Relaxed surfaces of Cu2Nb8O21 (C2/m)

Miller indices refer to the conventional cell with roughly a = 10.5 Å, b = 6.4 Å, c = 10.2 Å, beta = 100.2°. A slab's termination, or an adsorbate's site, needn't be the most stable one. Unless it was free, the lattice is the bulk crystal's, which may come from another functional.

A (11-4) slab (10 Cu, 40 Nb and 105 O atoms), relaxed in r2SCAN with the first 57 atoms held:
155
Lattice="6.1887 0 0 -2.5437 23.3082 0 0 0 26.6194" pbc="T T F"
O 2.676 17.662 11.158
O 4.647 13.217 11.303
Nb -1.544 17.319 11.444
Cu 4.857 11.161 11.536
Nb 3.346 3.879 11.557
O 1.29 4.005 11.602
Nb 1.247 19.117 11.618
O 5.104 5.014 11.663
O 2.813 9.104 11.747
O 1.289 23.211 11.838
O -0.843 19.136 11.871
O 0.132 9.792 12.106
Nb 1.812 10.911 12.135
Nb 0.039 13.894 12.119
O 1.719 15.012 12.148
O 0.562 1.593 12.417
O 2.694 5.668 12.383
O -0.962 15.701 12.508
Nb 0.605 5.688 12.637
O 2.936 19.791 12.592
Cu 3.183 13.644 12.719
O 0.561 20.799 12.653
Nb -1.495 20.925 12.698
Nb 3.396 7.485 12.811
O 3.393 11.587 12.951
O 5.364 7.143 13.097
O 3.62 3.229 13.31
O 1.453 7.51 13.261
O 0.676 12.276 13.259
O 4.021 17.489 13.36
O 3.244 22.256 13.358
O -0.667 22.623 13.522
O 1.304 18.178 13.668
Nb 1.301 22.28 13.808
Nb 0.003 8.84 13.921
Cu 1.514 16.122 13.9
Nb 0.447 0.77 13.982
O 4.136 8.966 13.966
O 1.761 9.974 14.027
O -0.53 14.065 14.112
O 4.547 0.789 14.236
O 0.49 4.864 14.202
O 2.978 14.753 14.471
Nb -1.531 15.872 14.5
Nb 2.885 18.855 14.484
O -1.624 19.973 14.513
O -0.649 10.629 14.748
O 3.408 6.554 14.782
O 1.884 20.662 14.872
O 2.137 1.444 14.957
O -0.238 2.452 15.018
Nb 3.45 10.648 15.002
Nb 3.895 2.578 15.063
Cu -0.16 18.605 15.084
Nb 0.053 12.446 15.176
O 0.05 16.548 15.316
O 2.021 12.104 15.462
O 0.95 3.698 6.279
Cu 2.656 3.307 6.687
O 3.343 18.519 6.911
O 4.351 2.857 7.048
O 0.357 19.014 7.066
Nb -0.304 3.657 7.579
O -1.422 15.249 7.716
O 5.245 5.509 7.828
O 3.934 9.897 7.804
O 1 11.063 7.83
Nb -1.425 19.321 7.888
O -0.857 21.192 7.975
Nb 1.858 18.839 8.116
Nb -0.955 11.118 8.214
O 3.714 12.486 8.365
O 3.112 20.414 8.473
O 0.477 2.064 8.703
O -0.092 12.973 8.732
O 1.713 17.096 8.724
O 4.987 7.842 8.911
O 1.969 8.165 9.026
Nb 1.808 12.303 9.061
Nb 4.587 14.308 9.118
Nb -1.983 22.133 9.194
O 2.57 23.165 9.237
O 2.405 14.267 9.287
O -1.451 18.366 9.394
O 0.09 4.268 9.516
Cu 2.167 6.247 9.451
O -0.493 23.255 9.535
Nb 3.507 8.863 9.626
Nb 5.119 5.985 9.691
O 3.415 4.869 9.828
O -0.845 10.363 9.875
O 1.204 19.634 9.859
O 2.52 10.806 10.114
Nb 3.694 0.683 10.28
Cu 0.358 8.657 10.264
O 0.095 14.934 10.25
O 3.877 15.848 10.309
Nb 1.81 15.927 10.313
Nb 0.488 2.635 10.466
O 2.467 2.245 10.588
O 0.553 6.611 10.643
O 4.771 2.334 10.786
O -1.916 21.419 10.869
O 3.996 7.299 10.954
O 1.188 12.524 10.977
O 0.402 17.306 11.06
O 4.295 12.46 15.56
O 3.509 17.241 15.642
O 0.424 8.346 15.75
O 0.701 22.466 15.666
O 2.47 4.123 15.833
O 4.774 4.213 16.032
O -2.045 23.154 15.977
Nb 0.564 3.822 16.153
Nb 3.547 5.774 16.339
Nb 2.887 13.839 16.307
O 0.82 13.917 16.311
O -1.587 14.831 16.369
Cu -1.85 21.108 16.356
O 2.177 18.959 16.505
O -0.646 19.403 16.745
O 3.826 1.588 16.791
O 3.493 10.131 16.76
Nb 2.122 0.472 16.928
Nb 1.19 20.903 16.994
O 0.962 2.19 17.104
O 5.19 6.51 17.084
Cu 5.073 0.21 17.168
O -0.041 11.4 17.225
O 2.292 15.498 17.332
O 2.127 6.6 17.383
Nb 0.492 7.632 17.425
Nb 0.11 15.458 17.502
Nb 2.889 17.462 17.559
O 2.728 21.6 17.594
O -0.29 21.923 17.708
O 0.575 4.393 17.916
O 2.984 12.669 17.896
O -1.4 16.793 17.887
O 1.585 9.351 18.146
O 0.983 17.279 18.254
Nb -0.536 18.647 18.406
Nb 2.839 10.927 18.503
O -0.635 8.574 18.644
Nb -0.066 10.444 18.732
O 1.995 0.948 18.792
O 3.697 18.703 18.789
O 0.763 19.869 18.815
O -0.07 14.517 18.904
Nb 1.356 2.8 19.041
O 2.889 3.601 19.571
O 4.34 10.752 19.553
O 1.354 11.247 19.708
Cu 4.585 3.15 19.932
O 0.102 2.759 20.34

A (021) slab (8 Cu, 32 Nb and 84 O atoms), relaxed in r2SCAN:
124
Lattice="10.5747 0 0 3.474 10.5321 0 0 0 27.3938" pbc="T T F"
O 0.71 0.963 7.386
O 6.382 3.961 7.403
O 9.65 3.995 7.486
O 4.224 2.264 7.842
Nb 2.291 1.481 8.069
O 1.902 3.454 8.07
Cu 9.798 0.206 8.16
Nb 8.006 3.786 8.455
O 6.534 10.3 8.456
Nb 4.909 3.953 8.631
O 2.656 8.041 8.595
O 4.321 5.729 8.701
O 11.382 6.15 8.74
Nb 11.017 4.394 8.805
O 8.007 5.91 8.765
O 9.697 8.28 8.762
O 8.012 2.009 8.941
Cu 5.2 1.162 9.087
O 11.772 10.03 9.069
O 6.148 7.905 9.567
Nb 11.431 8.076 9.592
Nb 8.19 7.441 9.718
Nb 4.058 7.458 9.705
O 6.424 3.96 9.854
O 2.16 1.434 9.984
O 9.38 4.032 9.96
O 4.264 9.35 10.345
O 4.156 3.334 10.396
Nb 6.147 9.886 10.37
O 11.605 3.598 10.564
O 7.958 9.385 10.585
Nb 7.976 0.665 10.654
O 6.079 1.081 10.767
O 9.902 7.012 10.798
O 2.338 7.083 10.754
O 9.841 1.142 11.054
O 11.312 9.182 11.25
O 7.906 2.672 11.549
O 4.548 6.775 11.51
Nb 2.619 2.608 11.594
O 7.67 6.808 11.56
Nb 9.925 3.074 11.662
Nb 5.94 3.191 11.708
O 2.651 0.584 12.079
Cu 3.38 10.069 12.08
O 2.694 4.645 12.245
Cu 8.795 10.145 12.191
O 6.015 8.78 12.316
O 6.048 4.81 12.403
O 9.696 4.72 12.531
O 4.221 2.5 12.644
Nb 2.807 6.388 12.612
O 1.085 2.593 12.737
Nb 9.405 6.586 12.674
O 7.84 0.386 12.817
Nb 6.102 6.939 12.943
O 11.423 6.951 12.861
O 13.301 8.555 13.244
O 9.503 8.497 13.349
O 6.33 2.272 13.537
Nb 11.462 8.985 13.464
O 9.554 2.209 13.55
O 4.495 6.359 13.844
O 7.719 6.296 13.857
Nb 6.061 10.115 13.93
O 4.545 0.07 14.045
O 0.748 0.012 14.15
O 2.626 1.616 14.533
Nb 7.947 1.629 14.451
O 6.209 8.182 14.577
Nb 4.644 1.981 14.72
O 2.389 5.975 14.657
O 9.828 6.068 14.75
Nb 11.242 2.18 14.782
O 4.353 3.847 14.863
O 8.001 3.758 14.991
O 11.355 3.923 15.148
O 11.507 10.32 15.077
Cu 8.728 8.955 15.203
O 11.398 7.984 15.315
Cu 3.568 9.031 15.314
Nb 8.109 5.377 15.686
Nb 4.124 5.494 15.732
O 6.378 1.76 15.834
O 6.143 5.896 15.845
Nb 11.429 5.959 15.8
O 9.5 1.793 15.884
O 6.211 9.918 16.143
O 4.208 7.426 16.34
O 1.136 1.484 16.64
O 4.147 1.556 16.595
O 7.969 7.487 16.627
Nb 6.073 7.902 16.739
O 2.443 4.97 16.83
O 9.565 9.715 16.809
O 9.893 5.234 16.998
Nb 11.376 9.214 17.024
O 13.259 9.75 17.049
O 4.668 4.535 17.434
O 11.888 7.134 17.41
O 7.624 4.608 17.54
Nb 5.858 1.127 17.676
Nb 9.991 1.11 17.689
Nb 2.618 0.492 17.802
O 7.901 0.663 17.827
Cu 8.849 7.406 18.306
O 5.751 9.07 18.325
O 6.037 6.558 18.453
O 4.351 0.288 18.632
O 6.042 2.658 18.629
Nb 3.032 4.173 18.589
O 2.667 2.418 18.654
O 9.728 2.839 18.692
O 0.818 0.527 18.799
Nb 9.14 4.615 18.763
Nb 6.042 4.781 18.939
O 10.989 8.8 18.938
Cu 4.251 8.362 19.234
O 12.147 5.114 19.324
Nb 11.758 7.087 19.325
O 9.825 6.304 19.552
O 4.399 4.573 19.908
O 7.666 4.607 19.991
O 2.764 7.605 20.008

A (401) slab (10 Cu, 40 Nb and 105 O atoms), relaxed in r2SCAN with the first 55 atoms held:
155
Lattice="6.4325 0 0 3.2163 21.9495 0 0 0 26.8592" pbc="T T F"
Nb 6.433 16.684 11.477
O 6.433 3.403 11.828
O 2.057 7.852 11.767
O 4.376 7.852 11.767
Nb 3.216 12.691 11.775
O 4.41 16.516 11.913
O 8.455 16.516 11.913
Nb 6.433 8.21 12.013
O 6.433 21.11 11.997
O 5.251 12.322 12.088
O 7.615 12.322 12.088
Cu 4.826 19.802 12.222
Cu 8.039 19.802 12.222
O 2.034 5.333 12.356
O 4.398 5.333 12.356
Nb 3.216 9.445 12.431
O 6.433 18.494 12.446
O 1.194 1.139 12.53
O 5.238 1.139 12.53
O 3.216 14.252 12.616
Nb 6.433 4.964 12.668
O 5.273 9.803 12.677
O 7.592 9.803 12.677
Nb 3.216 0.971 12.967
O 3.216 11.349 13.343
O 3.216 20.505 13.336
O 3.216 2.803 13.43
Nb 6.433 11.307 13.371
O 6.433 7.052 13.523
Nb 3.216 16.249 13.488
O 6.433 16.207 13.516
Nb 3.216 4.636 13.893
Nb 6.433 0.643 14.191
O 6.433 13.305 14.244
O 4.376 17.753 14.183
O 8.489 17.753 14.183
O 1.194 4.467 14.329
O 5.238 4.467 14.329
O 3.216 9.062 14.413
Nb 6.433 18.111 14.428
O 2.034 0.273 14.503
O 4.398 0.273 14.503
Cu 1.61 7.754 14.638
Cu 4.823 7.754 14.638
O 4.398 15.235 14.772
O 8.467 15.235 14.772
Nb 3.216 19.346 14.847
O 3.216 6.446 14.862
O 5.238 11.04 14.946
O 7.627 11.04 14.946
O 6.433 2.203 15.031
Nb 6.433 14.865 15.084
O 5.273 19.704 15.092
O 7.592 19.704 15.092
Nb 3.216 10.872 15.383
O 6.275 2.63 6.708
Cu 6.285 0.86 6.977
O 6.456 17.981 7.106
O 4.578 13.332 7.252
O 8.211 13.268 7.27
O 5.107 7.488 7.43
O 1.459 7.544 7.467
O 3.175 21.153 7.612
Nb 6.387 13.025 7.778
O 2.373 3.403 7.894
Nb 6.913 3.319 8.246
Nb 3.289 7.571 8.172
O 6.422 5.124 8.408
O 3.258 0.759 8.553
Nb 3.181 13.816 8.585
O 3.393 9.322 8.659
Nb 6.429 18.444 8.745
Nb 6.47 6.987 8.83
O 3.213 18.463 8.768
O 3.176 15.54 8.941
O 6.414 14.337 8.964
O 6.329 11.65 9.064
Cu 4.993 10.258 9.174
O 5.247 19.981 9.157
O 7.618 19.961 9.232
Nb 3.218 20.406 9.213
O 5.323 2.521 9.433
Nb 3.33 2.766 9.477
O 2.059 6.61 9.52
O 4.462 6.69 9.542
O 1.294 2.407 9.826
Cu 1.765 9.71 9.822
O 6.501 8.719 9.943
O 5.25 17.274 9.893
O 7.607 17.281 9.903
Nb 6.436 21.539 9.912
O 1.999 13.138 10.067
O 4.38 13.186 10.085
O 3.341 4.373 10.268
Nb 3.214 17.365 10.333
O 4.385 21.83 10.285
O 8.497 21.859 10.253
Nb 6.426 13.126 10.706
Nb 6.427 1.376 10.942
O 3.178 10.617 10.947
O 3.299 1.46 10.973
Nb 3.229 6.333 11.099
O 6.446 6.382 11.087
O 3.219 19.009 11.225
O 6.432 14.765 11.446
O 3.217 12.791 15.413
O 6.43 8.547 15.634
O 3.203 21.174 15.772
Nb 6.42 21.224 15.76
O 3.134 4.147 15.886
Nb 6.438 4.231 15.917
O 6.471 16.939 15.913
Nb 3.223 14.43 16.154
Nb 6.435 10.191 16.527
O 3.091 1.234 16.591
O 1.151 5.697 16.606
O 5.264 5.726 16.574
O 5.269 14.37 16.775
O 7.649 14.418 16.792
Nb 3.213 6.017 16.947
O 3.148 18.837 16.917
O 5.138 3.199 17.033
O 2.041 10.275 16.956
O 4.399 10.282 16.967
Cu 7.884 17.846 17.037
O 5.187 20.866 17.318
O 7.59 20.946 17.339
Nb 3.102 2.841 17.383
O 1.11 3.086 17.427
Nb 6.43 7.15 17.646
O 2.03 7.595 17.627
O 4.402 7.575 17.702
Cu 4.656 17.299 17.685
O 3.32 15.906 17.795
O 6.473 12.016 17.918
O 3.235 13.219 17.895
Nb 3.179 20.57 18.029
Nb 3.22 9.112 18.114
O 6.436 9.093 18.092
O 6.256 18.234 18.2
O 3.175 4.847 18.306
Nb 6.468 13.74 18.274
O 6.443 0.483 18.451
Nb 5.952 2.288 18.613
Nb 6.36 19.985 18.688
O 4.059 2.203 18.965
Nb 3.261 14.531 19.081
O 6.473 6.403 19.247
O 8.19 20.012 19.392
O 4.542 20.068 19.43
O 5.071 14.224 19.607
O 7.871 14.288 19.59
O 3.193 9.575 19.753
Cu 6.58 4.747 19.882
O 6.59 2.976 20.151

A (11-3) slab (8 Cu, 32 Nb and 84 O atoms), relaxed in r2SCAN with the first 50 atoms held:
124
Lattice="6.1887 0 0 0.7993 18.499 0 0 0 27.029" pbc="T T F"
Cu 3.307 15.034 11.279
O 3.097 17.104 11.312
O 1.145 9.478 11.418
O 4.239 2.688 11.526
O 0.327 3.031 11.735
Nb 5.244 9.465 11.672
O 4.772 13.604 11.67
Nb 6.452 14.71 11.842
Nb 2.296 2.655 11.975
O 2.071 6.941 12.025
Nb 1.846 11.226 12.074
Nb 4.678 17.67 12.207
O 3.815 10.85 12.314
O 5.559 0.277 12.379
Nb 5.087 4.416 12.378
O 6.093 11.193 12.524
O 2.997 4.403 12.632
O 1.844 15.276 12.738
O 2.878 0.914 12.824
Cu 1.634 17.346 12.77
O 5.13 8.449 13.119
O 5.315 15.92 13.131
Nb 4.643 12.428 13.349
O 0.587 4.96 13.43
O 2.586 12.547 13.409
O 4.402 5.952 13.62
O 6.401 13.539 13.599
Nb 2.345 6.071 13.68
O 1.673 2.579 13.898
O 1.858 10.05 13.91
O 4.11 17.585 14.205
Cu 5.354 1.153 14.259
O 5.144 3.223 14.291
O 3.991 14.096 14.397
O 0.896 7.306 14.505
O 1.429 18.222 14.65
O 3.173 7.649 14.715
Nb 1.901 14.083 14.651
Nb 2.31 0.829 14.822
Nb 5.142 7.273 14.955
O 4.917 11.558 15.004
Nb 4.692 15.844 15.054
Nb 0.536 3.789 15.187
O 6.661 15.468 15.294
O 2.216 4.895 15.359
Nb 1.744 9.034 15.357
O 2.75 15.811 15.503
O 5.843 9.021 15.611
O 3.891 1.395 15.717
Cu 3.681 3.465 15.75
O 3.15 4.212 7.147
O 0.409 4.135 7.202
O 3.747 11.074 7.426
Nb 4.893 3.616 7.783
O 5.821 16.498 7.777
O 2.678 1.057 7.985
O 0.556 12.403 8.011
O 4.597 8.238 8.11
Cu 4.978 12.966 8.178
Nb 1.838 4.87 8.415
Cu 0.643 10.504 8.504
O 2.575 16.831 8.539
O 3.337 13.648 8.657
O 1.843 9.02 8.784
Nb 3.671 9.963 8.765
O 4.842 4.983 8.862
O 0.613 6.436 8.915
O 5.239 2.28 9.01
Nb 0.728 16.557 9.087
Nb 2.313 0.018 9.306
O 2.935 6.404 9.266
Nb 1.815 12.95 9.284
Nb 4.864 6.935 9.39
O 0.993 18.464 9.538
O 2.022 3.85 9.824
O 5.221 10.425 9.768
O 0.982 14.728 9.83
O 2.558 11.273 10.091
Nb 1.747 7.761 10.273
O 3.981 0.283 10.414
O 1.58 1.41 10.637
O 5.994 7.876 10.618
O 3.666 8.456 10.577
Nb 5.701 1.442 10.716
O 5.897 16.471 10.918
O 5.084 5.602 11.093
O 1.275 12.941 11.275
O 5.713 5.558 15.754
O 1.904 12.897 15.936
O 1.091 2.028 16.11
Nb 1.287 17.057 16.313
O 0.994 10.623 16.411
O 5.408 17.089 16.392
O 3.322 10.043 16.452
O 3.007 18.216 16.615
Nb 5.241 10.738 16.756
O 4.43 7.226 16.937
O 6.006 3.771 17.199
O 4.966 14.649 17.205
O 1.767 8.074 17.261
O 5.995 0.035 17.491
Nb 2.124 11.564 17.639
Nb 5.173 5.549 17.745
Nb 4.675 18.481 17.723
O 4.053 12.095 17.763
Nb 6.26 1.942 17.942
O 1.749 16.219 18.019
O 6.375 12.063 18.113
O 5.145 9.479 18.245
O 2.146 13.516 18.167
Nb 3.317 8.536 18.264
O 3.651 4.851 18.372
O 4.413 1.668 18.49
Cu 6.345 7.995 18.525
Nb 5.15 13.629 18.614
Cu 2.01 5.533 18.851
O 2.391 10.261 18.919
O 6.432 6.096 19.018
O 4.31 17.442 19.044
Nb 2.095 14.883 19.246
O 1.167 2.001 19.252
O 3.241 7.425 19.603
O 6.579 14.364 19.827
O 3.838 14.287 19.882

A (310) slab (8 Cu, 32 Nb and 84 O atoms), relaxed in r2SCAN:
124
Lattice="10.1916 0 0 0.9407 10.9622 0 0 0 26.7023" pbc="T T F"
O 10.628 9.583 7.312
O 2.239 4.165 7.478
O 7.218 10.014 7.453
O 1.773 0.626 7.737
O 6.39 7.497 7.856
O 10.155 2.837 8.138
Nb 8.955 10.265 8.074
O 6.041 3.967 8.18
Cu 9.472 4.633 8.244
O 7.64 1.294 8.339
O 10.65 6.235 8.254
Nb 2.194 2.479 8.442
O 4.004 2.214 8.527
O 4.076 6.021 8.515
Nb 1.996 9.994 8.534
O 4.407 9.57 8.578
Nb 2.177 5.691 8.748
Nb 5.955 5.993 8.829
Cu 9.522 7.585 8.999
Nb 6.076 9.282 9.037
Nb 6.01 2.336 9.06
O 2.147 8.126 9.122
O 9.617 0.078 9.178
O 8.014 5.605 9.215
O 8.469 9.139 9.474
Nb 9.364 2.017 9.605
O 5.546 0.361 9.701
O 2.086 4.024 9.829
O 1.253 1.713 10.027
O 7.677 2.963 10.1
O 5.885 7.513 10.146
O 2.328 10.151 10.441
O 6.018 5.003 10.649
O 1.963 6.244 10.717
O 5.306 2.521 10.843
O 9.84 3.705 10.767
Nb 8.131 4.854 11.021
Cu 9.307 10.289 11.131
O 10.23 8.48 11.182
O 5.977 9.624 11.179
Nb 2.197 8.241 11.326
O 9.547 1.072 11.515
Nb 1.282 4.577 11.644
Nb 5.079 0.632 11.724
O 3.913 8.066 11.738
O 3.232 0.726 11.751
O 9.835 5.768 11.791
O 7.715 6.734 11.799
Nb 1.264 0.752 11.853
O 3.402 4.406 11.952
Nb 6.078 7.898 12.133
Nb 5.135 4.161 12.247
O 7.077 0.447 12.265
O 1.416 2.739 12.391
O 7.33 4.02 12.568
Nb 9.433 7.596 12.646
Cu 8.239 2.136 12.659
O 1.974 9.862 12.718
O 5.389 6.136 12.834
O 7.717 8.747 12.934
O 1.334 7.386 13.038
O 5.101 2.264 13.134
O 1.327 4.844 13.568
O 6.035 10.684 13.664
O 9.844 9.323 13.769
O 1.04 0.971 13.868
Cu 8.382 4.971 14.043
O 5.395 8.208 13.984
O 9.29 3.088 14.135
Nb 8.129 10.473 14.057
O 5.013 4.369 14.311
O 9.543 6.661 14.437
Nb 1.293 2.947 14.455
Nb 1.291 10.172 14.569
O 3.027 2.702 14.751
Nb 5.165 6.356 14.849
O 8.905 0.373 14.903
O 6.785 1.34 14.911
O 3.197 6.382 14.952
Nb 1.35 6.476 14.979
O 3.457 10.004 14.964
Nb 5.147 2.531 15.058
O 7.074 6.036 15.187
Nb 5.173 9.829 15.376
O 1.392 8.445 15.523
O 7.331 9.59 15.52
Cu 8.254 7.781 15.571
Nb 8.489 2.254 15.681
O 6.78 3.403 15.935
O 1.122 4.586 15.86
O 4.466 0.863 15.986
O 0.411 2.104 16.053
O 5.041 7.919 16.261
O 8.944 4.145 16.602
O 1.484 10.557 16.556
O 5.176 5.394 16.675
O 4.343 3.083 16.873
O 0.883 6.747 17.001
Nb 7.256 5.09 17.098
O 9.092 8.931 17.228
O 8.607 1.503 17.487
O 7.003 7.03 17.524
Nb 0.419 4.772 17.642
O 5.223 9.944 17.58
Nb 1.293 8.788 17.665
Cu 8.039 10.484 17.703
Nb 0.474 1.115 17.874
Nb 4.252 1.417 17.954
O 2.962 8.5 18.124
O 2.352 1.086 18.188
O 2.424 4.894 18.175
Nb 5.373 8.076 18.169
Nb 4.235 4.628 18.261
O 5.97 0.872 18.448
O 8.98 5.814 18.364
Cu 7.148 2.475 18.458
O 0.388 3.14 18.522
O 6.465 4.271 18.564
Nb 8.606 7.805 18.628
O 0.98 10.573 18.846
O 4.656 6.482 18.965
O 4.19 2.943 19.224
O 10.343 8.056 19.249
O 6.933 8.487 19.391

A (001) slab (4 Cu, 16 Nb and 42 O atoms), relaxed in r2SCAN with the first 35 atoms held:
62
Lattice="6.1887 0 0 2.8457 5.4956 0 0 0 35.0422" pbc="T T F"
Nb 0.76 0.463 11.858
Cu 3.805 0.43 12.507
Cu 2.131 3.181 12.507
Nb 5.176 3.148 13.156
O 6.312 1.433 13.582
O 3.595 2.187 13.601
O 6.856 4.17 13.611
O 4.175 4.947 13.582
Nb 0.747 0.454 15.239
O 5.227 3.18 15.266
O 2.689 0.238 15.635
O 4.967 0.64 15.645
O 1.448 2.279 15.635
O 2.852 4.116 15.645
Nb 6.985 4.249 15.659
Nb 3.538 2.152 15.856
O 0.735 0.447 17.419
O 6.711 4.082 17.521
O 3.652 2.222 17.623
Nb 0.849 0.517 19.186
O 2.939 0.39 19.407
O 5.609 2.028 19.397
O 1.698 2.43 19.407
Nb 6.436 3.915 19.383
O 4.38 4.048 19.397
Nb 3.64 2.214 19.803
O 8.194 4.985 19.776
O 0.792 0.482 21.441
O 6.565 3.994 21.432
O 4.263 1.236 21.46
O 3.058 3.218 21.46
Nb 8.246 5.016 21.887
Cu 6.771 2.239 22.536
Cu 5.101 4.983 22.536
Nb 3.627 2.206 23.185
O 2.076 1.263 7.286
Nb 2.308 1.404 8.956
O 4.47 1.289 9.116
O 3.2 3.376 9.116
O 7.042 2.925 9.201
O 5.836 4.908 9.201
Nb 7.909 4.811 9.485
O 0.626 0.381 9.747
Nb 5.129 3.12 9.789
O 2.303 1.401 11.423
O 5.707 2.105 11.417
O 4.493 4.1 11.417
O 7.998 4.865 11.363
O 1.992 1.211 23.513
O 5.282 3.213 23.472
O 4.725 0.446 23.557
O 2.569 3.991 23.557
O 3.643 2.216 25.212
Nb 8.16 4.964 25.24
O 5.973 1.252 25.772
O 7.5 3.177 25.766
O 3.859 4.728 25.772
O 6.27 5.199 25.766
Nb 1.936 1.178 26.005
Nb 5.347 3.253 25.993
O 2.107 1.281 27.672
O 5.181 3.151 27.661

A (31-3) slab (10 Cu, 40 Nb and 105 O atoms), relaxed in r2SCAN with the first 59 atoms held:
155
Lattice="11.0025 0 0 4.2103 12.6339 0 0 0 27.7638" pbc="T T F"
Nb 10.721 2.19 11.556
Nb 4.771 6.684 11.814
Nb 8.56 7.152 11.894
Nb 5.789 9.801 11.862
Nb 3.141 2.074 12.031
O 6.769 6.361 12.275
Cu 11.26 10.284 12.298
O 5.134 1.545 12.375
O 7.555 8.818 12.442
O 2.924 6.14 12.546
O 4.753 11.487 12.497
O 1.268 1.331 12.638
O 9.732 0.781 12.749
O 6.926 3.445 12.811
O 12.32 8.554 12.757
O 10.567 3.497 12.912
O 9.497 11.237 12.869
O 3.205 3.549 13.012
O 4.844 8.391 12.955
O 11.401 6.213 13.074
O 13.024 11.074 13.067
O 8.864 5.663 13.186
O 7.207 0.854 13.277
O 9.589 8.141 13.327
O 4.997 5.449 13.448
O 6.787 10.81 13.381
O 3.362 0.633 13.549
Cu 14.084 9.343 13.526
Nb 6.99 4.92 13.793
Nb 5.781 12.476 13.93
Nb 5.36 0.31 14.01
Nb 8.552 9.827 13.962
Nb 10.413 4.804 14.268
Nb 3.199 5.272 14.348
Nb 11.43 7.921 14.316
Nb 8.782 0.194 14.485
O 12.41 4.481 14.728
Cu 5.899 8.405 14.752
O 14.986 12.299 14.829
O 13.196 6.938 14.896
O 8.565 4.26 15
O 10.394 9.607 14.95
O 11.119 12.085 15.092
O 6.958 6.674 15.211
O 8.581 11.535 15.203
O 1.564 1.565 15.265
O 4.136 9.358 15.323
O 5.205 1.617 15.366
O 10.485 6.511 15.408
O 8.846 1.669 15.466
O 6.04 4.333 15.528
O 7.663 9.194 15.521
O 3.502 3.783 15.64
O 6.056 11.608 15.731
O 4.227 6.261 15.781
O 12.428 8.93 15.835
O 10.638 3.57 15.902
Cu 8.722 7.464 15.98
O 13.213 11.387 16.003
O 6.178 7.918 7.732
Cu 7.25 2.051 7.761
O 7.768 0.199 7.918
O 5.333 2.431 8.07
O 11.465 3.482 8.142
O 3.66 9.115 8.07
O 8.847 3.082 8.245
O 3.425 4.549 8.222
O 2.577 1.801 8.302
O 8.618 9.225 8.252
O 11.03 10.121 8.307
O 9.193 12.183 8.27
O 6.7 4.964 8.522
Cu 10.374 1.949 8.852
Nb 4.214 1.043 8.981
Nb 1.978 3.534 9.025
Nb 6.902 8.767 9.009
Nb 5.086 4.142 9.06
Nb 11.179 11.845 9.12
O 12.064 8.086 9.516
Nb 10.107 8.839 9.463
Nb 13.778 9.085 9.529
Nb 8.107 4.108 9.6
O 12.925 10.853 9.867
O 5.921 0.804 10.137
O 8.289 7.823 10.091
Cu 5.626 12.318 10.083
O 6.498 10.496 10.174
O 10.694 0.552 10.272
O 3.897 2.885 10.275
O 12.433 5.291 10.258
O 6.496 3.295 10.367
O 4.832 5.423 10.483
O 8.889 5.433 10.544
O 3.236 0.402 10.613
O 5.732 8.13 10.622
O 10.04 10.247 10.646
O 3.156 7.549 10.727
O 1.412 2.756 10.794
O 7.987 0.119 10.909
O 3.905 10.058 10.905
O 8.835 2.613 10.985
O 10.422 7.438 11.029
Cu 8.527 11.476 11.059
Nb 12.331 6.762 11.278
Nb 6.978 1.712 11.506
Nb 13.87 11.732 11.466
Nb 1.641 3.026 16.255
Nb 3.209 7.945 16.369
Nb 11.376 10.575 16.384
Nb 4.241 11.103 16.455
Nb 5.01 3.025 16.652
Nb 8.783 3.304 16.79
Nb 6.18 5.992 16.88
Nb 7.698 10.855 16.999
Cu 11.436 6.156 17.343
O 5.215 7.749 17.257
O 9.622 10.192 17.331
O 7.92 5.065 17.383
O 3.404 2.362 17.457
O 6.812 2.606 17.457
O 3.332 9.67 17.558
O 5.837 10.19 17.559
O 9.925 7.27 17.666
O 10.978 12.295 17.661
O 0.854 2.223 17.842
O 5.015 4.714 17.83
O 12.518 4.655 17.826
O 15.087 12.296 17.908
O 7.7 12.396 17.912
O 8.874 1.454 18.027
O 2.522 7.388 18.038
Cu 3.303 5.55 18.167
O 11.878 9.893 18.166
O 9.739 3.82 18.268
Nb 6.906 1.038 18.741
O 6.999 6.879 18.654
Nb 6.073 8.63 18.74
O 7.823 9.483 18.702
Nb 9.266 6.091 18.925
Nb 10.151 9.274 19.212
Nb 9.839 0.461 19.33
Nb 3.238 1.329 19.296
Nb 11.638 3.532 19.268
Nb 13.535 9.36 19.345
O 5.164 1.429 19.507
O 4.532 8.758 19.803
O 10.71 5.131 19.946
O 13.833 11.097 19.902
O 2.317 2.974 19.957
O 8.034 0.536 20.147
O 10.699 1.867 20.138
O 9.337 7.53 20.065
O 12.003 8.687 20.157
O 9.894 10.589 20.236
O 2.424 0.221 20.311
